Relaxed structures from a DFT study of these cases:
- an O vacancy with added 2 H near the interface of amorphous HfO2 on amorphous InGa3Zn2O8
- an O vacancy near the interface of amorphous HfO2 on amorphous InGa3Zn2O8

They can include metastable forms and reference structures, such as a clean host or a free molecule. Learned potentials proposed many of the starting structures, and made any amorphous part.

A periodic cell (Ga30H2Hf40In10O159Zn20, charge +4), relaxed in r2SCAN:
261
Lattice="11 0 0 0 11 0 0 0 25.96" pbc="T T T"
O 6.264 8.461 0.033
O 0.545 1.305 0.335
Ga 0.789 4.816 0.293
O 4.319 0.014 0.646
Ga 1.803 9.325 0.559
O 4.4 5.848 0.662
O 0.566 7.989 0.811
O 3.464 8.505 0.914
Zn 4.798 1.932 1.011
O 10.242 5.809 0.989
In 9.634 2.448 1.054
O 7.698 9.987 1.348
O 1.826 5.518 1.717
Zn 7.253 0.837 1.765
O 7.109 5.81 1.792
Zn 7.066 7.96 1.797
In 9.793 9.845 1.821
O 1.024 10.37 1.898
Ga 1.384 1.317 2.076
O 3.151 2.043 2.133
Ga 4.527 9.776 2.087
O 6.293 2.531 2.187
O 0.59 3.08 2.279
Ga 0.537 6.794 2.311
O 9.03 7.801 2.266
In 3.497 6.78 2.45
O 9.345 0.89 2.462
Ga 8.891 5.639 2.519
O 8.931 3.748 2.568
Zn 2.637 3.846 2.683
Zn 5.96 4.431 2.676
O 5.259 8.076 2.874
O 5.768 0.02 3.032
O 1.739 7.88 3.178
O 4.216 4.918 3.377
O 3.343 10.191 3.43
Zn 4.055 1.022 3.648
O 10.583 5.842 3.582
Zn 7.779 2.717 3.708
Ga 1.531 9.691 3.694
Ga 0.147 4.086 3.804
O 1.209 0.795 4.001
O 10.362 9.65 3.959
O 8.162 6.137 4.249
In 10.148 0.8 4.476
O 1.87 4.262 4.539
In 9.119 7.976 4.455
Ga 6.767 10.651 4.501
Ga 5.53 7.857 4.719
O 7.166 8.897 4.714
O 6.514 3.736 4.777
O 8.052 1.035 4.876
O 3.518 6.939 4.876
O 10.226 2.979 4.959
Ga 3.397 5.096 5.135
O 3.742 1.927 5.257
Ga 7.266 5.221 5.517
O 1.756 9.458 5.593
O 5.948 6.446 5.791
In 2.005 1.099 5.989
Zn 5.108 2.97 6.036
O 6.019 0.23 6.078
Ga 2.868 8.119 6.101
O 4.68 8.712 6.343
O 9.817 7.954 6.43
O 10.933 0.296 6.474
Ga 7.576 1.209 6.734
Ga 10.541 3.442 6.704
Zn 0.136 9.314 6.659
O 4.045 4.551 6.781
O 8.186 5.088 7.111
O 10.775 5.195 7.128
Ga 4.923 10.344 7.193
O 1.064 2.534 7.273
O 6.402 2.466 7.408
O 3.246 0.034 7.482
O 9.188 2.324 7.454
Ga 9.314 6.535 7.487
Zn 5.763 7.294 7.469
O 8.488 10.799 7.617
O 2.172 7.534 7.714
Ga 10.089 0.73 8.087
Zn 1.111 5.925 8.182
O 7.586 7.524 8.204
Ga 7.763 9.343 8.496
Ga 4.332 4.781 8.643
O 0.588 9.856 8.65
In 7.862 3.638 8.663
O 6.005 10.009 8.668
Zn 1.921 2.751 8.868
O 4.659 6.721 8.954
Ga 2.388 10.384 8.963
Zn 5.544 1.814 9.076
O 3.872 3.002 9.092
O 10.397 6.913 9.092
O 6.126 4.65 9.317
Ga 2.96 7.467 9.45
O 2.479 5.575 9.601
O 7.306 2.006 9.829
O 3.556 9.215 9.808
O 10.099 1.066 9.931
Ga 10.835 8.654 9.868
O 9.039 9.284 9.887
O 2.038 0.842 9.987
O 9.386 4.177 10.014
In 6.5 6.453 10.216
O 4.866 0.718 10.496
Ga 9.781 5.866 10.534
Ga 5.186 9.923 10.531
O 1.401 7.883 10.639
O 1.476 3.281 10.681
Ga 8.421 1.083 10.826
O 6.348 8.473 10.797
Zn 0.546 0.231 10.994
In 3.422 2.105 11.047
O 8.401 6.832 11.196
Ga 2.074 4.99 11.4
Ga 8.115 8.709 11.412
In 10.616 3.099 11.543
O 0.087 5.312 11.72
O 7.683 10.677 11.745
O 3.693 4.073 11.797
O 10.888 9.536 11.82
O 5.733 6.137 12.162
O 8.999 2.082 12.277
Ga 1.075 8.082 12.495
O 5.12 9.805 12.604
O 0.638 1.053 12.755
O 2.188 6.383 12.806
Ga 5.016 4.659 12.866
Zn 5.718 7.824 12.992
O 3.535 1.449 13.071
O 7.683 8.561 13.328
Zn 10.277 10.691 13.316
H 4.384 1.829 13.359
Zn 7.859 3.035 13.445
O 1.049 3.643 13.406
O 10.628 7.369 13.456
Hf 6.965 10.406 13.635
O 5.95 3.247 13.711
Zn 3.68 10.054 13.774
O 9.289 4.334 13.928
Hf 0.026 5.391 13.857
O 2.132 8.704 14.023
Hf 1.76 1.957 14.157
O 8.632 0.123 14.421
O 4.226 5.192 14.501
Zn 9.156 7.769 14.618
Hf 3.048 6.8 14.671
O 4.84 7.906 14.772
O 10.969 10.417 15.118
O 2.831 0.032 15.201
O 1.44 5.673 15.318
O 5.749 10.51 15.297
O 8.232 2.421 15.494
O 3.035 2.915 15.565
O 0.488 1.91 15.739
Hf 5.06 3.716 15.674
O 9.881 6.122 15.695
O 6.807 4.994 15.941
Hf 9.743 0.877 16.034
H 7.432 2.152 15.998
Hf 8.775 4.461 15.971
O 7.945 8.208 16.02
Hf 1.397 9.446 16.036
Hf 5.984 8.647 16.371
O 2.516 7.646 16.564
Hf 4.162 0.406 16.71
O 5.542 1.942 16.656
O 10.877 8.209 16.819
O 10.724 4.088 16.954
Hf 0.552 6.27 17.096
Hf 1.617 3.075 17.151
O 4.477 9.544 17.387
O 4.866 4.347 17.529
O 9.696 10.454 17.476
O 5.349 7.171 17.608
O 2.124 10.494 17.582
O 9.367 1.879 17.827
Hf 8.951 8.537 17.835
O 8.228 4.279 17.888
O 3.194 2.027 17.979
O 1.967 4.891 17.978
O 7.112 9.625 18.025
Hf 6.597 5.558 18.053
Hf 3.509 7.942 18.459
O 0.796 1.828 18.623
O 8.044 6.879 18.666
Hf 5.05 2.797 18.852
Hf 9.941 3.651 18.922
O 10.591 5.754 18.875
O 4.636 0.589 19.046
O 1.535 7.512 18.973
Hf 10.027 0.514 19.188
Hf 2.45 0.548 19.344
Hf 6.513 10.864 19.498
O 10.01 8.409 19.57
O 6.749 1.961 19.697
O 6.088 4.563 19.723
O 3.734 6.321 19.668
Hf 1.646 5.611 19.957
O 3.213 9.399 19.967
O 0.69 10.69 20.039
O 8.432 10.769 20.211
O 0.634 3.902 20.305
O 8.78 4.508 20.342
O 9.754 2.086 20.471
O 4.129 3.279 20.546
Hf 9.348 6.489 20.485
Hf 0.82 8.731 20.587
O 2.291 1.604 21.126
O 6.126 9.82 21.099
Hf 7.382 3.318 21.247
Hf 4.622 5.327 21.338
O 0.313 6.753 21.26
O 7.958 7.698 21.325
Hf 0.443 2.318 21.562
O 2.538 5.544 21.762
Hf 4.237 9.058 21.896
Hf 8.2 9.605 21.936
O 5.18 7.204 21.993
O 10.318 9.438 21.994
O 6.533 4.92 22.138
O 2.216 8.407 22.118
Hf 4.035 2.123 22.278
O 4.083 0.023 22.466
O 6.062 2.151 22.466
O 9.082 5.788 22.488
O 8.503 2.93 22.919
O 4.124 4.06 23.019
Hf 7.221 6.686 23.026
O 0.348 3.512 23.115
Hf 1.545 6.716 23.148
O 0.425 0.948 23.217
O 8.748 10.764 23.544
O 7.301 8.69 23.581
Hf 10.743 10.143 23.85
Hf 9.524 4.433 23.937
O 0.28 8.165 24.002
O 4.254 8.966 23.975
O 3.094 1.731 24.119
Hf 7.029 2.216 24.4
O 3.072 6.426 24.369
O 5.783 6.013 24.504
O 6.028 0.305 24.59
O 0.253 5.772 24.56
Hf 3.9 10.867 24.59
Hf 1.162 2.233 24.683
O 8.464 6.408 24.788
O 1.872 10.244 24.932
Hf 4.069 4.567 24.969
O 7.996 3.849 25.199
Hf 7.505 10.039 25.21
O 5.365 3.026 25.394
Hf 4.635 7.512 25.365
O 10.601 3.495 25.515
O 2.254 3.843 25.513
Hf 10.138 7.337 25.465
O 9.624 9.416 25.558
O 8.126 1.217 25.838
Zn 7.081 5.389 25.91

A periodic cell (Ga30H2Hf40In10O159Zn20, charge +4), relaxed in HSE06:
261
Lattice="11 0 0 0 11 0 0 0 25.96" pbc="T T T"
O 6.268 8.464 0.032
O 0.554 1.315 0.347
Ga 0.787 4.838 0.266
O 4.325 0.019 0.644
Ga 1.798 9.328 0.566
O 4.393 5.865 0.653
O 0.58 7.977 0.795
O 3.465 8.517 0.907
Zn 4.791 1.94 1.014
O 10.238 5.824 0.98
In 9.657 2.446 1.07
O 7.708 9.993 1.337
O 1.82 5.51 1.701
Zn 7.255 0.841 1.754
O 7.121 5.814 1.797
Zn 7.069 7.961 1.798
In 9.783 9.85 1.834
O 1.007 10.364 1.903
Ga 1.385 1.309 2.091
O 3.144 2.043 2.141
Ga 4.523 9.781 2.085
O 6.288 2.527 2.196
O 0.586 3.057 2.304
Ga 0.538 6.788 2.298
O 9.038 7.816 2.281
In 3.494 6.782 2.433
O 9.347 0.891 2.47
Ga 8.9 5.634 2.524
O 8.926 3.745 2.558
Zn 2.629 3.85 2.677
Zn 5.964 4.432 2.684
O 5.244 8.079 2.871
O 5.766 0.015 3.034
O 1.746 7.874 3.154
O 4.21 4.933 3.365
O 3.331 10.194 3.413
Zn 4.047 1.018 3.649
O 10.595 5.824 3.561
Zn 7.782 2.715 3.709
Ga 1.53 9.68 3.693
Ga 0.158 4.079 3.812
O 1.207 0.782 4.017
O 10.347 9.656 3.964
O 8.193 6.137 4.258
In 10.152 0.796 4.481
O 1.879 4.266 4.537
In 9.104 7.991 4.458
Ga 6.766 10.654 4.5
Ga 5.516 7.862 4.713
O 7.154 8.898 4.694
O 6.524 3.75 4.772
O 8.056 1.028 4.882
O 3.515 6.942 4.879
O 10.241 2.973 4.965
Ga 3.401 5.106 5.125
O 3.748 1.901 5.273
Ga 7.273 5.234 5.513
O 1.742 9.429 5.582
O 5.954 6.455 5.774
In 2.002 1.109 5.992
Zn 5.113 2.972 6.031
O 6.025 0.218 6.081
Ga 2.868 8.116 6.104
O 4.676 8.711 6.337
O 9.818 7.946 6.42
O 10.932 0.298 6.487
Ga 7.573 1.202 6.736
Ga 10.55 3.437 6.708
Zn 0.134 9.316 6.663
O 4.056 4.556 6.768
O 8.175 5.101 7.114
O 10.765 5.186 7.142
Ga 4.918 10.34 7.187
O 1.076 2.538 7.27
O 6.407 2.46 7.405
O 3.235 0.012 7.473
O 9.189 2.329 7.453
Ga 9.312 6.538 7.484
Zn 5.769 7.289 7.462
O 8.479 10.801 7.628
O 2.181 7.528 7.715
Ga 10.071 0.736 8.085
Zn 1.099 5.941 8.185
O 7.582 7.54 8.195
Ga 7.753 9.348 8.511
Ga 4.343 4.777 8.63
In 7.864 3.641 8.655
O 0.6 9.837 8.662
O 5.996 10.017 8.665
Zn 1.93 2.728 8.875
O 4.656 6.711 8.947
Ga 2.389 10.376 8.964
Zn 5.552 1.825 9.089
O 3.877 3.01 9.101
O 10.385 6.912 9.1
O 6.136 4.662 9.303
Ga 2.959 7.46 9.448
O 2.472 5.575 9.601
O 7.319 2.008 9.816
O 3.553 9.208 9.811
O 10.096 1.053 9.926
Ga 10.841 8.649 9.878
O 9.04 9.27 9.892
O 2.052 0.838 9.987
O 9.379 4.177 10.008
In 6.482 6.453 10.22
O 4.865 0.722 10.504
Ga 9.765 5.861 10.533
Ga 5.177 9.926 10.531
O 1.405 7.867 10.646
O 1.466 3.274 10.685
Ga 8.425 1.093 10.826
O 6.347 8.478 10.779
Zn 0.55 0.24 10.993
In 3.425 2.106 11.05
O 8.38 6.824 11.182
Ga 2.066 4.985 11.389
Ga 8.106 8.702 11.404
In 10.611 3.111 11.54
O 0.071 5.303 11.718
O 7.707 10.679 11.748
O 3.683 4.076 11.792
O 10.907 9.529 11.815
O 5.713 6.138 12.155
O 8.989 2.116 12.258
Ga 1.068 8.066 12.496
O 5.142 9.804 12.604
O 0.628 1.052 12.756
O 2.163 6.36 12.82
Ga 4.995 4.665 12.867
Zn 5.734 7.818 12.994
O 3.531 1.496 13.071
O 7.684 8.561 13.32
Zn 10.298 10.675 13.321
H 4.376 1.873 13.358
Zn 7.856 3.067 13.438
O 1.028 3.631 13.411
O 10.618 7.36 13.451
Hf 6.977 10.408 13.627
O 5.941 3.262 13.705
Zn 3.74 9.95 13.848
O 9.279 4.351 13.938
Hf 0.029 5.388 13.855
O 2.118 8.676 14.035
Hf 1.758 1.949 14.153
O 8.644 0.116 14.421
O 4.231 5.198 14.509
Zn 9.143 7.745 14.62
Hf 3.03 6.788 14.681
O 4.81 7.935 14.759
O 10.98 10.422 15.13
O 2.846 0.012 15.192
O 1.432 5.667 15.326
O 5.761 10.499 15.292
O 8.235 2.416 15.495
O 3.032 2.905 15.57
O 0.492 1.91 15.742
Hf 5.064 3.712 15.673
O 9.886 6.114 15.703
O 6.814 4.978 15.949
Hf 9.747 0.873 16.035
H 7.435 2.15 15.994
Hf 8.786 4.449 15.983
O 7.94 8.196 16.029
Hf 1.401 9.444 16.042
Hf 5.982 8.651 16.378
O 5.538 1.941 16.649
O 2.509 7.641 16.57
Hf 4.155 0.407 16.714
O 10.877 8.208 16.826
O 10.724 4.083 16.964
Hf 0.546 6.266 17.101
Hf 1.617 3.069 17.152
O 4.469 9.537 17.374
O 4.876 4.34 17.529
O 9.687 10.453 17.477
O 5.348 7.167 17.604
O 2.139 10.505 17.576
O 9.376 1.876 17.829
Hf 8.947 8.536 17.837
O 8.235 4.282 17.894
O 3.196 2.03 17.985
O 1.957 4.89 17.98
O 7.103 9.621 18.021
Hf 6.599 5.552 18.051
Hf 3.512 7.935 18.462
O 0.804 1.817 18.621
O 8.043 6.876 18.669
Hf 5.051 2.793 18.853
Hf 9.944 3.647 18.93
O 10.595 5.748 18.885
O 4.643 0.587 19.021
O 1.539 7.511 18.982
Hf 10.036 0.513 19.185
Hf 2.452 0.547 19.342
Hf 6.516 10.865 19.499
O 10.003 8.398 19.573
O 6.74 1.954 19.71
O 6.087 4.556 19.719
O 3.728 6.31 19.665
Hf 1.64 5.611 19.956
O 3.246 9.393 19.961
O 0.7 10.674 20.018
O 8.435 10.761 20.2
O 0.634 3.896 20.307
O 8.78 4.496 20.345
O 9.777 2.073 20.47
Hf 9.34 6.481 20.484
O 4.139 3.272 20.552
Hf 0.802 8.724 20.592
O 2.292 1.6 21.126
O 6.134 9.829 21.101
Hf 7.361 3.332 21.254
Hf 4.611 5.331 21.338
O 0.307 6.752 21.263
O 7.967 7.702 21.334
Hf 0.449 2.319 21.57
O 2.532 5.551 21.76
Hf 4.242 9.064 21.893
Hf 8.205 9.607 21.936
O 5.174 7.211 21.986
O 10.323 9.453 21.991
O 6.518 4.935 22.133
O 2.216 8.411 22.105
Hf 4.034 2.124 22.284
O 4.089 0.028 22.471
O 6.057 2.165 22.479
O 9.064 5.78 22.483
O 8.49 2.936 22.916
O 4.113 4.064 23.015
Hf 7.217 6.694 23.025
O 0.339 3.506 23.124
Hf 1.55 6.729 23.143
O 0.428 0.954 23.227
O 8.756 10.756 23.549
O 7.303 8.697 23.577
Hf 9.521 4.434 23.933
Hf 10.749 10.148 23.854
O 0.28 8.172 23.994
O 4.25 8.974 23.973
O 3.089 1.73 24.12
Hf 7.025 2.229 24.408
O 3.076 6.435 24.364
O 0.251 5.78 24.547
O 5.781 6.023 24.505
O 6.035 0.313 24.597
Hf 3.901 10.871 24.593
Hf 1.162 2.243 24.692
O 8.469 6.421 24.778
O 1.874 10.248 24.943
Hf 4.068 4.583 24.959
O 7.987 3.867 25.18
Hf 7.511 10.044 25.206
O 5.356 3.04 25.397
Hf 4.636 7.524 25.364
O 10.598 3.503 25.525
O 2.251 3.856 25.498
Hf 10.142 7.346 25.459
O 9.634 9.418 25.562
O 8.131 1.238 25.842
Zn 7.094 5.407 25.909

A periodic cell (Ga30H2Hf40In10O159Zn20, charge +3, net moment 1 μB), relaxed in HSE06:
261
Lattice="11 0 0 0 11 0 0 0 25.96" pbc="T T T"
O 6.298 8.369 0.005
Ga 0.823 4.818 0.253
O 0.608 1.312 0.387
Ga 1.8 9.316 0.576
O 4.493 5.726 0.718
O 4.276 10.966 0.659
O 0.582 7.965 0.785
O 3.455 8.449 0.914
Zn 4.744 1.871 1.014
O 10.242 5.807 0.97
In 9.697 2.428 1.111
O 7.683 9.949 1.323
Zn 7.257 0.837 1.726
O 1.821 5.49 1.707
O 7.172 5.855 1.724
Zn 7.079 7.96 1.805
In 9.759 9.821 1.852
O 0.997 10.336 1.926
Ga 1.385 1.285 2.132
Ga 4.495 9.762 2.105
O 3.135 2.014 2.179
O 6.213 2.591 2.156
Zn 5.742 4.549 2.164
Ga 0.503 6.762 2.289
O 9.056 7.791 2.318
O 0.574 3.031 2.371
O 9.316 0.855 2.466
Ga 8.889 5.582 2.545
In 3.455 6.758 2.476
O 8.865 3.704 2.559
Zn 2.635 3.826 2.72
O 5.219 8.068 2.859
O 5.758 0.037 2.994
O 1.704 7.854 3.15
O 4.234 4.903 3.374
O 3.32 10.171 3.455
O 10.583 5.779 3.564
Zn 4.042 1.003 3.704
Zn 7.558 2.821 3.659
Ga 1.494 9.661 3.718
Ga 0.182 4.064 3.883
O 1.167 0.757 4.045
O 10.291 9.647 3.986
O 8.171 6.067 4.283
In 10.088 0.798 4.484
In 9.057 7.955 4.479
Ga 6.749 10.65 4.471
O 1.906 4.263 4.582
Ga 5.468 7.872 4.704
O 7.108 8.887 4.665
O 8.024 0.985 4.919
O 3.487 6.895 4.855
O 10.264 2.953 5.02
O 6.597 3.579 5.095
Ga 3.472 5.054 5.168
O 3.692 1.977 5.265
Ga 7.219 5.201 5.548
O 1.638 9.331 5.572
O 5.906 6.446 5.731
O 5.899 0.247 5.984
In 1.915 1.256 5.988
Ga 2.781 8.042 6.077
Zn 5.069 2.908 6.179
O 4.59 8.696 6.32
O 9.736 7.909 6.437
O 10.827 0.318 6.498
Zn 0.033 9.314 6.646
Ga 7.477 1.136 6.749
Ga 10.458 3.401 6.78
O 4.092 4.549 6.849
Ga 4.757 10.378 7.09
O 1.028 2.592 7.335
O 10.555 5.143 7.261
O 7.958 5.199 7.265
O 3.065 0.051 7.367
Zn 5.671 7.25 7.422
O 9.093 2.335 7.545
O 6.336 2.334 7.577
Ga 9.156 6.607 7.589
O 2.085 7.421 7.657
O 8.332 10.807 7.802
Ga 9.982 0.667 8.12
Zn 0.971 5.894 8.187
O 7.426 7.639 8.245
O 0.467 9.836 8.62
O 5.801 10.367 8.599
In 7.709 3.634 8.663
Ga 4.256 4.694 8.776
Ga 7.494 9.416 8.818
O 4.604 6.67 8.94
Ga 2.241 10.389 8.87
Zn 1.81 2.669 9.008
O 3.815 2.898 9.128
Zn 5.556 1.464 9.156
O 10.248 6.908 9.169
Ga 2.874 7.415 9.381
O 2.4 5.493 9.537
O 3.485 9.191 9.508
O 6.057 4.625 9.633
O 10.078 1.057 9.941
Ga 10.783 8.694 9.938
O 2.063 0.808 9.993
O 7.227 2.069 10.074
O 9.018 9.344 10.06
In 6.416 6.643 10.189
O 8.864 4.217 10.444
O 6.478 8.84 10.496
Ga 9.612 5.898 10.639
O 1.383 7.849 10.574
Ga 4.889 9.863 10.599
O 4.909 0.682 10.785
Ga 8.472 0.979 10.812
O 1.21 3.209 10.767
Zn 0.587 0.477 11.125
In 3.459 2.107 11.114
O 8.246 6.914 11.193
Ga 1.92 4.92 11.334
Zn 7.231 3.479 11.575
O 3.591 4.138 11.647
Ga 8.041 8.823 11.621
O 0.045 5.378 11.66
O 0.169 9.649 11.811
In 10.435 3.208 11.985
O 5.451 6.489 12.028
O 7.96 10.754 12.073
O 8.591 2.176 12.33
O 4.423 9.286 12.302
Ga 1.201 8.109 12.46
Ga 4.891 4.903 12.607
O 2.142 6.389 12.809
O 0.203 1.304 12.879
O 3.173 1.328 12.982
Zn 5.72 8.09 13.122
O 6.037 3.535 13.165
O 7.613 8.402 13.348
O 1.28 3.798 13.396
O 10.61 7.492 13.359
Zn 10.425 10.428 13.398
Zn 4.037 10.655 13.494
O 9.684 4.293 13.728
Hf 7.702 0.964 13.761
Hf 0.247 5.606 13.825
Hf 1.737 2.058 14.085
O 2.041 8.555 14.156
O 4.318 5.251 14.379
O 5.864 0.291 14.453
Zn 9.024 7.732 14.466
O 8.865 10.714 14.647
Hf 3.165 6.927 14.685
H 5.518 1.183 14.778
H 6.975 5.612 14.798
O 4.963 7.971 14.947
O 0.273 10.523 15.131
O 8.609 2.182 15.204
O 3.104 10.761 15.213
Hf 5.069 3.648 15.293
O 1.637 5.727 15.344
O 7.057 4.956 15.498
O 3.177 2.847 15.584
O 10.051 5.983 15.583
Hf 9.079 4.157 15.687
O 0.663 1.907 15.824
Hf 1.576 9.412 16.015
Hf 9.936 0.815 16.086
O 8.028 7.868 16.122
Hf 6.149 8.469 16.521
O 2.699 7.65 16.635
Hf 4.062 0.338 16.834
O 10.996 8.137 16.788
O 10.879 4.025 16.925
Hf 0.621 6.204 17.049
Hf 1.745 3.002 17.218
O 5.405 3.876 17.201
O 4.714 9.545 17.532
O 9.883 10.389 17.544
O 8.365 4.234 17.581
O 5.473 7 17.608
O 5.79 1.015 17.675
O 2.319 10.489 17.651
O 9.476 1.836 17.843
Hf 9.091 8.475 17.808
O 3.348 1.896 18.042
O 2.06 4.834 18.015
Hf 6.816 5.436 18.023
O 7.291 9.534 17.985
Hf 3.576 7.92 18.516
O 0.902 1.846 18.698
O 8.142 6.803 18.696
O 10.666 5.719 18.842
Hf 5.194 2.71 18.924
Hf 9.997 3.627 18.858
O 1.606 7.502 19.017
Hf 10.047 0.481 19.245
Hf 6.474 10.934 19.36
Hf 2.525 0.546 19.526
O 6.037 4.595 19.594
O 10.062 8.336 19.584
O 3.77 6.304 19.671
O 6.883 1.991 19.831
O 4.548 0.85 20.011
Hf 1.687 5.59 19.962
O 3.273 9.377 19.998
O 8.707 4.487 20.132
O 0.729 10.656 20.064
O 8.387 10.754 20.141
O 0.589 3.925 20.345
Hf 9.391 6.426 20.448
O 9.746 2.098 20.484
O 4.104 3.357 20.515
Hf 0.837 8.695 20.608
O 6.14 9.742 20.994
O 2.224 1.63 21.238
Hf 7.563 3.244 21.329
Hf 4.656 5.247 21.301
O 0.343 6.722 21.279
O 8.038 7.644 21.337
Hf 0.409 2.361 21.623
O 2.579 5.539 21.77
Hf 4.326 9.014 21.89
Hf 8.127 9.574 21.868
O 5.246 7.149 21.988
O 10.294 9.452 21.959
Hf 4.133 1.998 22.129
O 6.57 4.856 22.061
O 2.259 8.375 22.116
O 9.066 5.599 22.395
O 6.159 2.126 22.505
O 4.12 10.933 22.524
O 8.638 2.823 22.974
O 4.175 3.962 22.971
Hf 7.212 6.631 22.957
Hf 1.596 6.71 23.139
O 0.41 3.523 23.18
O 0.367 0.952 23.264
O 7.242 8.652 23.521
O 8.692 10.709 23.514
Hf 10.683 10.13 23.808
Hf 9.568 4.418 23.959
O 0.286 8.16 23.964
O 4.27 8.896 24.003
O 3.126 1.681 24.063
Hf 7.05 2.177 24.436
O 3.092 6.358 24.411
O 5.785 5.962 24.475
O 0.283 5.768 24.553
Hf 3.883 10.82 24.586
O 6.036 0.271 24.651
Hf 1.221 2.191 24.703
O 8.524 6.413 24.68
Hf 4.106 4.485 24.884
O 1.876 10.234 24.953
O 7.98 3.87 25.138
Hf 7.487 9.962 25.177
O 5.373 2.973 25.414
Hf 10.171 7.338 25.438
Hf 4.637 7.451 25.383
O 2.289 3.815 25.505
O 9.61 9.385 25.539
O 10.629 3.475 25.554
Zn 7.168 5.461 25.834
O 8.161 1.224 25.872
